Relaxed structures from a DFT study of the Σ5 (210)[001] symmetric tilt grain boundary in fcc Al

They can include metastable forms and reference structures, such as a clean host or a free molecule. Learned potentials proposed many of the starting structures, and made any amorphous part.

The boundary's supercell (Al162), relaxed in r2SCAN:
162
Lattice="9.9866 4.4662 0 0 8.9323 0 0 0 29.5646" pbc="T T T"
Al 0.003 2.677 0.384
Al 3.996 2.676 0.384
Al 1.991 7.137 0.374
Al 5.997 7.141 0.368
Al 7.988 11.607 0.38
Al 3.996 5.338 1.291
Al 7.994 5.34 1.268
Al 1.998 9.816 1.27
Al 5.994 9.818 1.269
Al 9.98 9.804 1.265
Al 3.998 8.04 2.093
Al 5.983 3.55 2.193
Al 2.009 3.553 2.186
Al 0.011 8.008 2.159
Al 7.976 8.009 2.154
Al 0.002 1.776 3.027
Al 1.982 6.235 3.018
Al 6.009 6.236 3.014
Al 3.995 10.716 3.041
Al 7.988 10.709 3.025
Al 8.03 4.412 3.915
Al 1.984 8.903 3.947
Al 6.007 8.907 3.949
Al 9.948 8.879 3.912
Al 3.995 4.439 4.025
Al 3.997 7.176 4.657
Al 1.996 2.638 4.886
Al 7.997 7.139 4.87
Al 5.992 11.572 4.891
Al 9.981 11.604 4.874
Al 1.841 5.28 5.583
Al 6.151 5.283 5.581
Al 9.975 5.326 5.612
Al 3.993 9.73 5.604
Al 8.002 9.79 5.611
Al 3.988 3.284 6.897
Al 3.997 5.983 6.891
Al 9.978 7.934 6.895
Al 1.944 7.966 6.894
Al 6.045 7.971 6.894
Al 7.998 12.407 6.896
Al 1.845 5.274 8.207
Al 6.147 5.276 8.207
Al 9.975 5.32 8.177
Al 3.992 9.723 8.185
Al 8.002 9.785 8.178
Al 1.995 2.632 8.903
Al 7.994 7.133 8.918
Al 5.992 11.565 8.899
Al 9.981 11.597 8.914
Al 3.996 7.168 9.131
Al 3.995 4.431 9.767
Al 1.983 8.897 9.842
Al 6.006 8.9 9.84
Al 8.029 4.407 9.873
Al 9.948 8.873 9.874
Al 3.995 10.709 10.748
Al 0.001 1.77 10.762
Al 1.981 6.228 10.772
Al 6.008 6.23 10.774
Al 7.987 10.703 10.763
Al 2.008 3.546 11.603
Al 5.983 3.543 11.596
Al 0.01 8.002 11.629
Al 7.976 8.002 11.634
Al 3.997 8.033 11.695
Al 3.996 5.331 12.498
Al 7.993 5.333 12.52
Al 1.997 9.809 12.519
Al 5.994 9.812 12.52
Al 9.979 9.797 12.523
Al 0.002 2.67 13.405
Al 3.996 2.669 13.405
Al 1.99 7.131 13.415
Al 5.997 7.134 13.421
Al 7.988 11.6 13.409
Al 2.003 4.46 14.277
Al 5.988 4.453 14.261
Al 0 8.929 14.285
Al 3.998 8.939 14.31
Al 7.983 8.932 14.294
Al 3.99 6.257 15.15
Al 1.999 1.792 15.162
Al 7.996 6.261 15.156
Al 5.99 10.722 15.166
Al 9.984 10.721 15.166
Al 0.007 3.595 16.047
Al 3.992 3.58 16.051
Al 7.989 3.582 16.052
Al 1.993 8.059 16.051
Al 5.991 8.061 16.074
Al 2.011 5.39 16.936
Al 5.989 5.359 16.875
Al 9.976 5.39 16.942
Al 4.003 9.849 16.975
Al 7.978 9.845 16.969
Al 1.999 2.689 17.807
Al 5.992 2.682 17.823
Al 3.978 7.162 17.797
Al 8.005 7.163 17.8
Al 9.984 11.622 17.809
Al 0.039 4.519 18.695
Al 3.98 4.492 18.731
Al 8.003 4.495 18.729
Al 1.957 8.986 18.698
Al 5.991 8.959 18.807
Al 5.989 6.222 19.439
Al 0.006 1.795 19.656
Al 3.994 1.826 19.673
Al 1.99 6.26 19.652
Al 7.991 10.76 19.668
Al 1.984 3.608 20.393
Al 5.994 3.669 20.387
Al 0.011 8.072 20.395
Al 3.835 8.116 20.364
Al 8.145 8.119 20.365
Al 1.988 0.991 21.678
Al 3.942 5.427 21.676
Al 8.043 5.432 21.677
Al 0.008 5.464 21.677
Al 5.989 7.415 21.674
Al 5.999 10.115 21.679
Al 1.985 3.614 22.96
Al 5.994 3.675 22.967
Al 0.012 8.079 22.959
Al 3.84 8.123 22.99
Al 8.141 8.124 22.989
Al 0.006 1.801 23.697
Al 3.994 1.833 23.682
Al 1.992 6.266 23.7
Al 7.991 10.766 23.686
Al 5.99 6.231 23.913
Al 5.991 8.967 24.549
Al 3.981 4.498 24.623
Al 8.003 4.502 24.624
Al 0.039 4.526 24.657
Al 1.958 8.992 24.655
Al 1.999 2.696 25.546
Al 5.992 2.689 25.531
Al 9.985 11.629 25.544
Al 3.978 7.169 25.557
Al 8.006 7.17 25.554
Al 2.011 5.396 26.417
Al 9.977 5.397 26.412
Al 4.003 9.855 26.378
Al 7.979 9.852 26.385
Al 5.99 5.366 26.478
Al 0.007 3.602 27.306
Al 3.993 3.587 27.303
Al 7.99 3.589 27.301
Al 1.993 8.065 27.303
Al 5.991 8.067 27.28
Al 1.999 1.799 28.191
Al 3.99 6.264 28.203
Al 7.997 6.268 28.197
Al 5.991 10.729 28.187
Al 9.984 10.728 28.187
Al 3.998 8.946 29.043
Al 0 0.003 29.068
Al 2.004 4.467 29.076
Al 5.989 4.46 29.092
Al 7.984 8.938 29.06

The cleaved cell (Al32), relaxed in r2SCAN:
32
Lattice="3.9947 0 0 -1.9973 4.4662 0 0 0 42.5646" pbc="T T F"
Al -0.003 0.872 7.308
Al 1.994 2.668 7.999
Al -0.003 4.434 9.011
Al -0.003 1.764 9.897
Al 1.994 3.509 10.781
Al 1.994 0.829 11.678
Al -0.003 2.627 12.562
Al 1.994 4.42 13.462
Al 1.994 1.762 14.361
Al -0.003 3.565 15.255
Al -0.003 0.901 16.153
Al 1.994 2.68 16.999
Al 1.994 0.037 17.927
Al -0.003 1.817 18.862
Al 1.994 3.62 19.579
Al 1.994 0.985 20.861
Al 1.994 3.634 22.128
Al -0.003 1.834 22.822
Al 1.994 0.063 23.772
Al 1.994 2.706 24.704
Al -0.003 0.933 25.551
Al -0.003 3.608 26.441
Al 1.994 1.803 27.338
Al -0.003 0.006 28.225
Al -0.003 2.669 29.125
Al 1.994 0.876 30.017
Al 1.994 3.551 30.903
Al -0.003 1.764 31.797
Al 1.994 0.021 32.68
Al 1.994 2.695 33.568
Al -0.003 0.929 34.575
Al -0.003 3.599 35.257
